Relaxed surfaces of Ag2HgSiSe4 (I-42m)

Miller indices refer to the conventional cell with roughly a = 5.9 Å, c = 12.1 Å. A slab's termination, or an adsorbate's site, needn't be the most stable one. Unless it was free, the lattice is the bulk crystal's, which may come from another functional.

A (102) slab (10 Ag, 5 Hg, 20 Se and 5 Si atoms), relaxed in r2SCAN+rVV10:
40
Lattice="5.8229 0 0 0 16.7146 0 0 0 23.1457" pbc="T T F"
Se 4.306 8.55 6.769
Se 4.062 0.079 6.952
Se 4.494 13.2 7.396
Se 4.515 4.477 7.611
Ag 3.693 10.76 7.86
Ag 3.265 2.281 8.079
Hg 2.947 6.886 8.056
Si 3.404 15.03 8.095
Ag 5.541 8.662 9.008
Ag 5.282 0.194 9.242
Se 1.55 14.994 9.302
Se 1.062 2.379 9.451
Si 5.688 4.356 9.498
Se 1.724 10.474 9.633
Hg 0.064 12.487 9.581
Se 1.035 6.347 9.72
Se 4.393 4.421 11.428
Se 4.274 8.766 11.421
Hg 2.721 2.272 11.573
Ag 2.869 6.588 11.579
Si 2.942 10.629 11.573
Ag 2.869 14.67 11.567
Se 4.393 0.123 11.717
Se 4.274 12.491 11.725
Se 1.035 14.911 13.426
Se 1.724 10.784 13.512
Si 5.688 0.188 13.648
Hg 0.064 8.771 13.565
Se 1.062 2.164 13.694
Se 1.55 6.264 13.843
Ag 5.282 4.349 13.903
Ag 5.541 12.596 14.138
Ag 3.265 2.262 15.067
Si 3.404 6.228 15.05
Hg 2.947 14.371 15.09
Ag 3.693 10.498 15.286
Se 4.515 0.067 15.534
Se 4.494 8.058 15.75
Se 4.062 4.465 16.194
Se 4.306 12.708 16.377
